Relaxed surfaces of Hf2AgN (P63/mmc)

Miller indices refer to the conventional cell with roughly a = 3.2 Å, c = 14.1 Å. A slab's termination, or an adsorbate's site, needn't be the most stable one. Unless it was free, the lattice is the bulk crystal's, which may come from another functional.

A (0001) slab (2 Ag, 4 Hf and 2 N atoms), relaxed in r2SCAN with the first 3 atoms held:
8
Lattice="3.2147 0 0 -1.6073 2.784 0 0 0 27.0119" pbc="T T F"
Ag 1.607 0.928 12.335
Hf 0 1.856 14.677
N 0 0 15.923
Hf 1.607 0.928 7.491
N 0 0 8.764
Hf 0 1.856 9.978
Hf 1.607 0.928 17.198
Ag 0 1.856 19.455

A (0001) slab with O added as an adsorbate (6 Ag, 12 Hf, 6 N and 1 O atoms), relaxed in r2SCAN with the first 15 atoms held:
25
Lattice="0 5.568 0 -4.822 2.784 0 0 0 27.0119" pbc="T T F"
Ag -3.215 1.856 6.307
Ag 0 1.856 6.307
Ag -1.607 4.64 6.307
Hf -1.607 0.928 8.564
Hf -3.215 3.712 8.564
Hf 0 3.712 8.564
N 0 0 9.839
N -1.607 2.784 9.839
N -3.215 5.568 9.839
Hf -3.215 1.856 11.085
Hf 0 1.856 11.085
Hf -1.607 4.64 11.085
Ag -1.607 0.928 13.427
Ag -3.215 3.712 13.427
Ag 0 3.712 13.427
Hf 0 1.855 15.724
Hf -1.607 4.639 15.786
Hf -3.215 7.423 15.786
N 0 0.029 17.04
N -1.581 2.768 17.039
N -3.241 5.552 17.039
Hf -1.554 0.958 18.318
Hf -3.268 3.742 18.318
Hf 0 3.651 18.317
O 0 1.856 19.375

A (0001) slab with O added as an adsorbate (6 Ag, 12 Hf, 6 N and 1 O atoms), relaxed in r2SCAN with the first 15 atoms held:
25
Lattice="0 5.568 0 -4.822 2.784 0 0 0 27.0119" pbc="T T F"
Ag -3.215 1.856 6.307
Ag 0 1.856 6.307
Ag -1.607 4.64 6.307
Hf -1.607 0.928 8.564
Hf -3.215 3.712 8.564
Hf 0 3.712 8.564
N 0 0 9.839
N -1.607 2.784 9.839
N -3.215 5.568 9.839
Hf -3.215 1.856 11.085
Hf 0 1.856 11.085
Hf -1.607 4.64 11.085
Ag -1.607 0.928 13.427
Ag -3.215 3.712 13.427
Ag 0 3.712 13.427
Hf -3.188 1.84 15.774
Hf 0 1.887 15.774
Hf -1.634 4.624 15.774
N 0 0 16.876
N -1.607 2.784 16.975
N -3.215 5.568 16.975
Hf -1.536 0.887 18.31
Hf -3.286 3.671 18.31
Hf 0 3.794 18.31
O 0 0 19.409

A (0001) slab with S added as an adsorbate (6 Ag, 12 Hf, 6 N and 1 S atoms), relaxed in r2SCAN with the first 15 atoms held:
25
Lattice="0 5.568 0 -4.822 2.784 0 0 0 27.0119" pbc="T T F"
Ag -3.215 1.856 6.307
Ag 0 1.856 6.307
Ag -1.607 4.64 6.307
Hf -1.607 0.928 8.564
Hf -3.215 3.712 8.564
Hf 0 3.712 8.564
N 0 0 9.839
N -1.607 2.784 9.839
N -3.215 5.568 9.839
Hf -3.215 1.856 11.085
Hf 0 1.856 11.085
Hf -1.607 4.64 11.085
Ag -1.607 0.928 13.427
Ag -3.215 3.712 13.427
Ag 0 3.712 13.427
Hf -3.215 1.857 15.761
Hf 0 1.857 15.764
Hf -1.607 4.641 15.764
N -4.784 2.764 17.029
N -1.645 2.764 17.029
N -3.215 5.613 17.029
Hf -1.601 0.925 18.284
Hf -3.215 3.721 18.284
Hf -0.007 3.709 18.284
S -3.215 1.855 19.995

A (0001) slab with S added as an adsorbate (6 Ag, 12 Hf, 6 N and 1 S atoms), relaxed in r2SCAN with the first 15 atoms held:
25
Lattice="0 5.568 0 -4.822 2.784 0 0 0 27.0119" pbc="T T F"
Ag -3.215 1.856 6.307
Ag 0 1.856 6.307
Ag -1.607 4.64 6.307
Hf -1.607 0.928 8.564
Hf -3.215 3.712 8.564
Hf 0 3.712 8.564
N 0 0 9.839
N -1.607 2.784 9.839
N -3.215 5.568 9.839
Hf -3.215 1.856 11.085
Hf 0 1.856 11.085
Hf -1.607 4.64 11.085
Ag -1.607 0.928 13.427
Ag -3.215 3.712 13.427
Ag 0 3.712 13.427
Hf -3.201 1.848 15.769
Hf 0 1.871 15.769
Hf -1.621 4.632 15.769
N 0 0 16.963
N -1.607 2.784 16.955
N -3.215 5.568 16.955
Hf -1.59 0.918 18.286
Hf -3.232 3.702 18.286
Hf 0 3.732 18.286
S 0 0 20.03
